Relaxed surfaces of BaGa2O4 (Pna21)

Miller indices refer to the conventional cell with roughly a = 10.7 Å, b = 8.6 Å, c = 9.4 Å. A slab's termination, or an adsorbate's site, needn't be the most stable one. Unless it was free, the lattice is the bulk crystal's, which may come from another functional.

A (010) slab (16 Ba, 32 Ga and 64 O atoms), relaxed in r2SCAN:
112
Lattice="9.4959 0 0 0 10.6532 0 0 0 32.9132" pbc="T T F"
Ba 4.861 4.049 8.188
O 7.109 5.346 8.445
Ba 4.373 9.328 8.429
O 2.504 5.501 8.492
O 2.98 2.908 9.402
O 4.964 0.781 9.497
O 2.309 10.651 9.485
Ga 1.721 4.223 9.639
O 6.509 8.407 9.699
Ga 7.869 4.291 9.814
Ga 6.582 6.572 9.777
O 0.042 3.592 9.916
Ga 3.08 6.399 10.02
O 0.072 8.343 10.013
O 4.86 5.943 10.079
O 8.06 0.373 10.24
Ga 3.317 1.333 10.249
O 6.525 3.058 10.15
O 3.08 8.188 10.324
Ga 6.482 1.25 10.471
Ga 8.044 9.215 10.517
Ga 1.55 9.292 10.452
O 7.514 5.639 11.07
O 2.21 5.246 11.174
Ba 0.276 1.771 11.996
O 3.07 1.815 12.019
O 5.863 0.788 12.134
O 1.256 9.916 12.148
Ba 4.785 4.211 12.262
Ba 0.073 6.453 12.29
O 7.688 8.757 12.277
Ba 4.982 8.947 12.263
Ga 3.309 1.28 13.789
O 0.156 4.257 13.802
Ga 1.682 9.273 13.806
Ga 6.412 1.05 13.85
O 4.945 7.029 13.905
O 1.947 7.454 13.938
O 8.009 1.926 13.975
O 6.616 4.61 14.129
Ga 8.026 9.039 14.055
O 3.273 10.123 14.212
O 4.9 1.866 14.534
O 3.275 4.778 14.511
O 1.872 2.068 14.647
Ga 8.106 3.671 14.62
O 7.989 7.274 14.63
O 6.626 10.056 14.69
Ga 1.679 3.903 14.81
Ga 6.436 6.338 14.756
Ga 3.366 6.612 14.783
O 0.142 9.604 14.791
Ba 9.48 1.033 16.394
O 7.907 3.32 16.436
Ba 5.099 3.586 16.445
O 1.114 4.5 16.439
O 5.861 6.154 16.475
Ba 0.351 7.067 16.468
O 3.159 7.333 16.477
Ba 4.732 9.62 16.519
O 4.89 1.049 18.122
Ga 8.114 4.041 18.13
Ga 6.427 6.751 18.104
O 1.878 0.597 18.224
Ga 1.688 4.316 18.157
O 3.241 3.379 18.283
Ga 3.358 6.982 18.293
O 6.62 8.585 18.266
O 8.023 5.876 18.403
O 0.152 8.787 18.379
O 8.021 0.53 18.702
O 1.868 6.043 18.785
Ga 3.278 1.615 18.858
O 3.261 8.727 18.938
O 6.695 3.199 18.976
O 0.197 3.624 19.008
Ga 6.43 1.38 19.107
O 4.904 6.396 19.111
Ga 8.057 9.373 19.124
Ga 1.664 9.603 19.063
Ba 0.234 1.706 20.65
O 2.94 1.896 20.636
Ba 4.821 4.2 20.623
Ba 0.037 6.442 20.652
O 6.004 0.737 20.766
O 1.115 9.865 20.779
O 7.818 8.839 20.894
Ba 5.024 8.882 20.918
O 6.957 5.408 21.74
O 2.766 5.014 21.843
Ga 3.296 1.438 22.396
Ga 1.734 9.403 22.442
Ga 6.298 1.361 22.461
O 7.828 2.465 22.589
Ga 8.065 9.32 22.665
O 3.312 10.28 22.673
O 0.112 4.71 22.835
O 1.777 7.596 22.763
O 4.82 2.31 22.901
Ga 7.828 4.254 22.893
O 4.79 7.061 22.997
Ga 1.834 4.081 23.136
Ga 3.121 6.363 23.099
O 1.761 2.247 23.214
Ga 6.469 6.43 23.274
O 7.057 0.002 23.428
O 0.216 9.872 23.417
O 7.728 7.745 23.511
O 7.252 5.152 24.422
Ba 9.121 1.326 24.484
O 2.361 5.307 24.468
Ba 0.113 6.605 24.726
